Relaxed point defects in Ca2Al6O11 (P42/mnm)

Each is one defect in a periodic cell, named by the atoms that it adds and removes. Nearby atoms may have rearranged, and its site needn't be the most stable one. Unless it was free, the lattice is the bulk crystal's, which may come from another functional.

One interstitial F atom (Al36Ca12FO66, charge -1), loosely relaxed in r2SCAN:
115
Lattice="0 0 8.5088 11.1752 0 0 0 11.1752 0" pbc="T T T"
O 5.448 3.189 0.01
O 9.961 4.348 0.005
Al 6.641 4.627 0.031
O 3.218 5.352 0.001
F 7.72 2.191 0.937
Al 5.983 1.873 1.334
O 8.797 0.119 1.405
Al 1.011 1.002 1.424
O 4.279 1.257 1.414
Ca 3.526 3.486 1.42
O 1.25 4.372 1.426
Al 9.08 5.204 1.413
O 5.503 5.667 1.427
Al 2.059 6.016 1.417
O 9.939 6.822 1.42
O 3.6 7.557 1.412
Ca 7.701 7.713 1.434
O 0.259 8.818 1.4
Al 5.147 9.1 1.413
O 6.811 9.869 1.433
Al 10.185 10.142 1.421
O 2.336 10.918 1.384
O 10.977 2.381 1.453
O 7.573 4.206 1.534
Al 3.465 0.438 2.832
O 1.972 1.895 2.836
Ca 8.895 2.277 2.783
O 5.396 3.237 2.82
Al 0.375 3.56 2.838
O 3.213 5.362 2.834
Al 4.56 6.605 2.827
O 1.212 6.832 2.83
Al 10.746 7.673 2.841
O 5.777 7.964 2.85
Ca 2.131 9.037 2.824
O 9.288 9.186 2.849
O 4.331 9.975 2.827
Al 7.655 10.75 2.826
O 0.006 11.169 2.818
O 6.731 1.135 2.864
O 9.939 4.416 2.851
Al 6.556 4.722 2.882
O 7.935 6.02 2.991
O 8.809 0.239 4.232
Al 0.965 1 4.234
O 4.326 1.255 4.243
Al 5.967 2.076 4.227
O 10.928 2.385 4.23
Ca 3.445 3.457 4.245
O 1.242 4.373 4.242
Al 2.07 6.022 4.246
O 3.598 7.519 4.248
Al 5.169 9.122 4.243
O 6.817 9.931 4.247
Al 10.205 10.202 4.242
O 2.336 10.924 4.246
O 7.53 3.682 4.272
Al 9.094 5.248 4.269
O 5.546 5.586 4.27
O 9.981 6.839 4.279
Ca 7.761 7.804 4.299
O 0.272 8.835 4.252
Al 3.461 0.433 5.641
O 1.952 1.917 5.634
Al 0.403 3.551 5.647
Al 7.652 10.769 5.648
O 11.167 0.014 5.661
O 6.803 1.224 5.65
Ca 8.969 2.222 5.659
O 5.353 3.226 5.678
O 9.948 4.379 5.661
Al 6.586 4.604 5.713
O 3.222 5.343 5.665
O 7.94 5.863 5.678
Al 4.594 6.562 5.661
O 1.24 6.834 5.668
Al 10.783 7.671 5.675
O 5.783 7.944 5.655
Ca 2.161 9.021 5.662
O 9.285 9.229 5.653
O 4.349 9.974 5.663
Al 1.016 1.001 7.049
O 4.233 1.295 7.044
O 10.998 2.39 7.014
O 6.852 9.841 7.024
O 8.779 0.194 7.063
Al 5.918 1.981 7.071
Ca 3.456 3.478 7.091
O 7.578 3.729 7.09
O 1.25 4.383 7.072
Al 9.092 5.165 7.1
O 5.562 5.584 7.096
Al 2.08 6.025 7.083
O 9.971 6.806 7.072
O 3.614 7.503 7.083
Ca 7.752 7.726 7.076
O 0.268 8.825 7.083
Al 5.179 9.101 7.071
Al 10.188 10.161 7.062
O 2.334 10.916 7.082
O 6.38 0.825 8.361
Ca 9.466 1.804 8.441
O 7.963 5.946 8.437
O 11.13 0.048 8.482
Al 3.506 0.404 8.485
O 1.914 1.952 8.493
Al 0.446 3.573 8.503
Al 4.598 6.569 8.507
O 1.215 6.82 8.503
Al 10.743 7.66 8.5
O 5.794 7.953 8.494
Ca 2.157 9.002 8.496
O 9.285 9.179 8.483
O 4.338 9.942 8.487
Al 7.579 10.697 8.485

One interstitial F atom (Al36Ca12FO66, charge +1), relaxed in r2SCAN:
115
Lattice="0 0 8.5088 11.1752 0 0 0 11.1752 0" pbc="T T T"
O 0.001 0.011 0.039
Ca 9.054 2.118 0
O 5.36 3.212 0.045
Al 6.572 4.594 0.029
O 3.227 5.355 0.034
O 7.923 5.838 0.008
Al 4.611 6.565 0.034
O 1.224 6.819 0.015
Al 10.763 7.639 0.018
O 5.854 7.91 0.023
O 9.209 9.242 0.025
Al 7.65 10.749 0.04
Al 3.636 0.289 0.078
O 6.869 1.233 0.054
Ca 2.168 8.966 0.066
O 4.382 9.86 0.063
F 2.012 1.938 0.154
O 8.817 0.225 1.449
O 10.951 2.366 1.368
O 7.531 3.672 1.438
O 1.225 4.367 1.39
Al 9.056 5.179 1.422
O 5.574 5.573 1.448
Al 2.066 6.006 1.434
O 9.928 6.806 1.427
O 3.665 7.525 1.447
Ca 7.731 7.734 1.44
O 0.221 8.815 1.431
Al 10.153 10.153 1.448
Al 0.933 0.931 1.493
O 4.367 1.221 1.468
Al 6.005 2.06 1.453
Ca 3.459 3.457 1.457
Al 5.179 9.063 1.482
O 6.805 9.93 1.459
O 2.364 10.935 1.455
O 1.898 1.923 2.77
Ca 8.975 2.177 2.819
Al 0.371 3.551 2.807
O 9.907 4.363 2.812
O 3.212 5.359 2.841
O 1.235 6.868 2.831
Al 10.753 7.651 2.847
O 11.166 11.15 2.849
Al 3.505 0.434 2.902
O 6.82 1.223 2.871
O 5.359 3.222 2.856
Al 6.568 4.608 2.856
O 7.925 5.847 2.859
Al 4.593 6.572 2.861
O 5.825 7.938 2.878
Ca 2.125 9.059 2.887
O 9.231 9.215 2.862
O 4.333 9.947 2.889
Al 7.647 10.763 2.868
Al 0.908 1.013 4.17
O 10.834 2.38 4.17
Ca 3.529 3.555 4.247
O 1.131 4.479 4.192
O 8.817 0.226 4.274
O 4.364 1.249 4.316
Al 6.008 2.065 4.288
O 7.525 3.66 4.271
Al 9.083 5.173 4.254
O 5.555 5.562 4.277
Al 2.051 6.045 4.255
O 9.94 6.806 4.271
O 3.639 7.521 4.279
Ca 7.733 7.736 4.279
O 0.23 8.821 4.284
Al 5.167 9.091 4.291
O 6.803 9.937 4.287
Al 10.163 10.162 4.272
O 2.338 11.019 4.34
O 1.766 2.401 5.192
Al 0.391 3.621 5.641
O 0.026 0.032 5.684
O 6.85 1.231 5.698
Ca 9.06 2.126 5.677
O 5.362 3.209 5.706
O 9.916 4.348 5.692
Al 6.575 4.593 5.693
O 3.21 5.358 5.676
O 7.927 5.835 5.689
Al 4.593 6.573 5.692
O 1.232 6.849 5.696
Al 10.763 7.646 5.689
O 5.829 7.929 5.704
Ca 2.13 9.054 5.725
O 9.23 9.237 5.693
O 4.347 9.913 5.719
Al 7.65 10.762 5.697
Al 3.61 0.386 5.764
O 2.364 1.745 6.306
O 8.823 0.231 7.113
Al 0.918 0.808 7.126
Al 6.051 2.052 7.136
O 11.053 2.34 7.106
Ca 3.594 3.575 7.121
O 7.518 3.646 7.114
O 1.24 4.387 7.098
Al 9.058 5.181 7.093
O 5.551 5.544 7.11
Al 2.081 6.025 7.105
O 9.934 6.807 7.105
O 3.645 7.501 7.121
Ca 7.739 7.737 7.112
O 0.22 8.819 7.121
Al 5.192 9.065 7.129
O 6.812 9.939 7.12
Al 10.128 10.133 7.119
O 4.491 1.117 7.209
O 2.377 10.847 7.26
Al 0.34 3.615 8.488
O 9.897 4.358 8.498

One interstitial F atom (Al36Ca12FO66, charge +3), relaxed in r2SCAN:
115
Lattice="0 0 8.5088 11.1752 0 0 0 11.1752 0" pbc="T T T"
O 6.821 1.226 0.021
O 5.353 3.233 0.039
Al 6.581 4.595 0.033
O 3.221 5.357 0.048
O 7.911 5.849 0.026
Al 4.587 6.585 0.03
O 1.226 6.845 0.045
Al 10.744 7.639 0.036
O 5.837 7.922 0.01
Ca 2.12 9.046 0.002
O 9.227 9.211 0.028
Al 7.635 10.76 0.024
O 0.004 11.17 0.039
F 1.942 1.996 0.137
Ca 8.975 2.154 0.059
Al 0.297 3.627 0.081
O 9.868 4.373 0.051
O 8.807 0.224 1.438
O 4.369 1.227 1.399
Al 6.005 2.069 1.435
O 10.943 2.358 1.447
O 5.578 5.584 1.447
O 3.667 7.542 1.438
Ca 7.736 7.737 1.442
O 0.224 8.807 1.443
Al 5.172 9.066 1.426
O 6.795 9.934 1.435
Al 10.143 10.145 1.447
O 2.363 10.946 1.369
Al 0.93 0.924 1.487
Ca 3.438 3.437 1.461
O 7.527 3.661 1.45
O 1.228 4.363 1.462
Al 9.069 5.171 1.478
Al 2.058 6.001 1.452
O 9.929 6.797 1.456
Al 3.532 0.389 2.804
O 6.846 1.23 2.841
O 1.929 1.884 2.775
O 5.352 3.219 2.839
O 3.226 5.365 2.846
Ca 2.159 8.983 2.82
O 4.354 9.922 2.831
O 11.151 11.153 2.844
Ca 9.06 2.127 2.881
Al 0.432 3.512 2.891
O 9.946 4.33 2.887
Al 6.582 4.584 2.86
O 7.935 5.821 2.88
Al 4.593 6.588 2.858
O 1.224 6.822 2.863
Al 10.758 7.639 2.867
O 5.84 7.929 2.861
O 9.216 9.229 2.862
Al 7.649 10.751 2.854
Al 0.981 0.903 4.151
O 4.48 1.138 4.209
Ca 3.578 3.581 4.244
O 2.378 10.875 4.194
O 8.818 0.233 4.282
Al 6.063 2.081 4.265
O 11.026 2.345 4.332
O 7.503 3.622 4.279
O 1.256 4.376 4.301
Al 9.1 5.175 4.285
O 5.555 5.555 4.277
Al 2.062 6.025 4.281
O 9.939 6.802 4.288
O 3.649 7.524 4.274
Ca 7.745 7.743 4.28
O 0.228 8.815 4.274
Al 5.176 9.088 4.264
O 6.803 9.941 4.275
Al 10.152 10.153 4.276
O 2.448 1.791 5.211
O 0.035 0.03 5.672
Al 3.638 0.378 5.674
O 6.843 1.231 5.698
Ca 9.06 2.121 5.715
O 5.353 3.216 5.687
Al 0.38 3.63 5.727
O 9.909 4.344 5.715
Al 6.583 4.586 5.697
O 3.216 5.361 5.708
O 7.926 5.824 5.696
Al 4.587 6.589 5.694
O 1.231 6.843 5.7
Al 10.758 7.644 5.697
O 5.832 7.925 5.692
Ca 2.117 9.061 5.678
O 9.231 9.231 5.696
O 4.347 9.909 5.697
Al 7.646 10.76 5.69
O 1.737 2.37 6.265
O 8.82 0.227 7.121
Al 0.807 0.879 7.133
O 4.393 1.241 7.112
Al 6.03 2.076 7.113
Ca 3.592 3.593 7.133
O 7.51 3.647 7.12
Al 9.062 5.185 7.125
O 5.549 5.554 7.114
Al 2.079 6.064 7.129
O 9.934 6.806 7.118
O 3.629 7.507 7.115
Ca 7.738 7.739 7.11
O 0.228 8.82 7.114
Al 5.19 9.067 7.1
O 6.808 9.938 7.108
Al 10.113 10.112 7.123
O 2.347 11.056 7.102
O 10.893 2.372 7.243
O 1.133 4.482 7.194
Al 3.615 0.34 8.501
O 4.355 9.895 8.502

One interstitial F atom (Al36Ca12FO66, atomic moments summing to 0.9 μB), loosely relaxed in r2SCAN:
115
Lattice="0 0 8.5088 11.1752 0 0 0 11.1752 0" pbc="T T T"
O 5.439 3.212 0.023
O 8.793 0.16 1.408
Al 1.002 0.996 1.407
O 4.308 1.24 1.407
Al 5.998 1.886 1.401
O 10.965 2.366 1.412
F 7.764 2.467 1.376
Ca 3.509 3.474 1.404
O 7.528 4.329 1.417
O 1.236 4.362 1.406
Al 9.17 5.212 1.402
O 5.5 5.665 1.405
Al 2.049 6.002 1.407
O 9.946 6.832 1.406
O 3.594 7.557 1.405
Ca 7.692 7.708 1.406
O 0.244 8.824 1.404
Al 5.152 9.113 1.406
O 6.814 9.874 1.407
Al 10.177 10.157 1.406
O 2.333 10.921 1.403
O 11.134 0.032 2.828
Al 3.483 0.42 2.832
O 1.946 1.922 2.829
O 5.434 3.213 2.791
Al 0.409 3.545 2.828
O 9.93 4.354 2.826
O 3.212 5.351 2.822
Al 4.55 6.609 2.814
O 1.211 6.82 2.821
Al 10.755 7.669 2.834
O 5.783 7.957 2.836
Ca 2.147 9.018 2.823
O 9.248 9.211 2.838
O 4.343 9.965 2.829
Al 7.638 10.697 2.834
O 6.692 1.049 2.898
Ca 9.212 1.944 2.88
Al 6.526 4.705 2.913
O 7.932 5.96 2.92
O 4.317 1.263 4.246
Al 5.976 2.041 4.231
Ca 3.441 3.454 4.242
O 7.541 3.694 4.237
O 1.235 4.371 4.242
Al 9.087 5.196 4.244
Al 2.062 6.017 4.244
O 9.961 6.814 4.249
O 3.603 7.516 4.241
O 0.263 8.822 4.231
Al 5.167 9.111 4.247
O 2.344 10.923 4.237
O 8.807 0.198 4.274
Al 0.993 0.989 4.252
O 10.961 2.374 4.268
O 5.541 5.584 4.257
Ca 7.751 7.767 4.272
O 6.822 9.896 4.269
Al 10.2 10.173 4.256
Al 3.483 0.433 5.659
O 6.812 1.234 5.661
O 1.963 1.915 5.658
Ca 8.953 2.237 5.668
O 5.353 3.226 5.663
Al 0.4 3.545 5.659
O 9.94 4.37 5.659
Al 6.578 4.602 5.666
O 3.213 5.342 5.66
O 7.933 5.851 5.66
Al 4.574 6.572 5.659
O 1.222 6.831 5.661
Al 10.76 7.666 5.661
O 5.782 7.939 5.66
Ca 2.143 9.03 5.662
O 9.298 9.187 5.66
O 4.344 9.968 5.66
Al 7.636 10.775 5.659
O 0.01 11.168 5.66
O 8.806 0.196 7.042
O 10.965 2.374 7.045
O 6.825 9.889 7.047
Al 0.996 0.991 7.064
O 4.311 1.265 7.074
Al 5.972 2.034 7.092
Ca 3.442 3.456 7.085
O 7.544 3.703 7.087
O 1.236 4.371 7.076
Al 9.086 5.188 7.078
O 5.544 5.584 7.069
Al 2.063 6.015 7.075
O 9.963 6.81 7.072
O 3.604 7.515 7.081
Ca 7.752 7.761 7.053
O 0.261 8.821 7.091
Al 5.169 9.109 7.072
Al 10.197 10.171 7.063
O 2.344 10.924 7.085
O 6.674 1.028 8.419
Ca 9.248 1.917 8.438
Al 6.53 4.707 8.422
O 7.939 5.957 8.408
O 11.127 0.039 8.491
Al 3.488 0.417 8.49
O 1.937 1.932 8.492
Al 0.418 3.541 8.492
O 9.935 4.349 8.495
O 3.211 5.351 8.5
Al 4.551 6.607 8.506
O 1.212 6.817 8.499
Al 10.759 7.665 8.487
O 5.785 7.956 8.484
Ca 2.149 9.015 8.498
O 9.241 9.217 8.483
O 4.344 9.963 8.491
Al 7.638 10.69 8.484

One interstitial F atom (Al36Ca12FO66, charge +2, atomic moments summing to 0.9 μB), loosely relaxed in r2SCAN:
115
Lattice="0 0 8.5088 11.1752 0 0 0 11.1752 0" pbc="T T T"
O 11.17 0.007 0.041
O 6.85 1.228 0.045
Ca 9.045 2.118 0.011
O 5.36 3.215 0.047
Al 6.576 4.594 0.03
O 3.228 5.36 0.04
O 7.924 5.835 0.011
Al 4.606 6.573 0.034
O 1.224 6.821 0.02
Al 10.761 7.634 0.023
O 5.849 7.913 0.024
O 9.205 9.228 0.027
O 4.374 9.868 0.049
Al 7.643 10.747 0.037
Al 3.631 0.295 0.081
F 1.997 1.951 0.139
Ca 2.157 8.967 0.062
O 8.81 0.222 1.447
O 10.948 2.362 1.375
O 7.538 3.668 1.439
O 1.23 4.366 1.4
Al 9.063 5.174 1.428
O 5.58 5.576 1.446
Al 2.067 6.007 1.436
O 9.932 6.798 1.432
O 3.666 7.529 1.449
Ca 7.729 7.728 1.446
O 0.219 8.81 1.434
Al 10.143 10.144 1.445
O 2.359 10.941 1.443
Al 0.924 0.925 1.49
O 4.364 1.229 1.461
Al 6.004 2.062 1.451
Ca 3.453 3.453 1.458
Al 5.173 9.065 1.477
O 6.798 9.929 1.455
O 1.89 1.922 2.776
Ca 8.976 2.164 2.826
O 5.365 3.223 2.849
Al 0.384 3.538 2.804
O 9.921 4.355 2.829
O 3.214 5.358 2.842
O 1.231 6.852 2.84
O 11.158 11.147 2.846
Al 3.511 0.433 2.89
O 6.82 1.222 2.865
Al 6.576 4.604 2.856
O 7.93 5.838 2.861
Al 4.594 6.574 2.861
Al 10.75 7.648 2.852
O 5.821 7.937 2.878
Ca 2.127 9.054 2.877
O 9.229 9.212 2.862
O 4.329 9.947 2.885
Al 7.639 10.759 2.866
Al 0.902 0.976 4.151
O 10.875 2.379 4.194
Ca 3.586 3.583 4.243
O 1.142 4.472 4.21
O 8.817 0.225 4.273
O 4.371 1.257 4.301
Al 6.022 2.064 4.283
O 7.523 3.655 4.273
Al 9.083 5.174 4.262
O 5.553 5.555 4.279
Al 2.073 6.06 4.263
O 9.94 6.802 4.275
O 3.633 7.512 4.279
Ca 7.735 7.737 4.277
O 0.232 8.819 4.283
Al 5.172 9.091 4.284
O 6.802 9.938 4.286
Al 10.155 10.153 4.273
O 2.346 11.023 4.335
O 1.778 2.43 5.208
O 0.031 0.038 5.677
Al 3.631 0.377 5.728
O 6.844 1.229 5.699
Ca 9.055 2.12 5.672
O 5.362 3.211 5.706
Al 0.376 3.638 5.672
O 9.909 4.347 5.698
Al 6.579 4.593 5.696
O 3.212 5.358 5.682
O 7.927 5.83 5.692
Al 4.594 6.575 5.696
O 1.23 6.845 5.697
Al 10.761 7.646 5.69
O 5.826 7.927 5.698
Ca 2.125 9.049 5.714
O 9.229 9.23 5.695
O 4.346 9.908 5.715
Al 7.645 10.759 5.696
O 2.378 1.747 6.27
O 8.821 0.23 7.112
Al 0.879 0.806 7.139
Al 6.061 2.074 7.129
O 11.054 2.346 7.105
Ca 3.616 3.617 7.135
O 7.511 3.634 7.116
O 1.245 4.389 7.11
Al 9.063 5.188 7.101
O 5.548 5.543 7.112
Al 2.077 6.032 7.111
O 9.935 6.809 7.108
O 3.645 7.507 7.12
Ca 7.732 7.731 7.11
O 0.223 8.823 7.121
Al 5.191 9.059 7.124
O 6.808 9.937 7.118
Al 10.111 10.116 7.123
O 4.479 1.129 7.194
O 2.372 10.894 7.24
Al 0.344 3.614 8.501
O 9.899 4.353 8.502
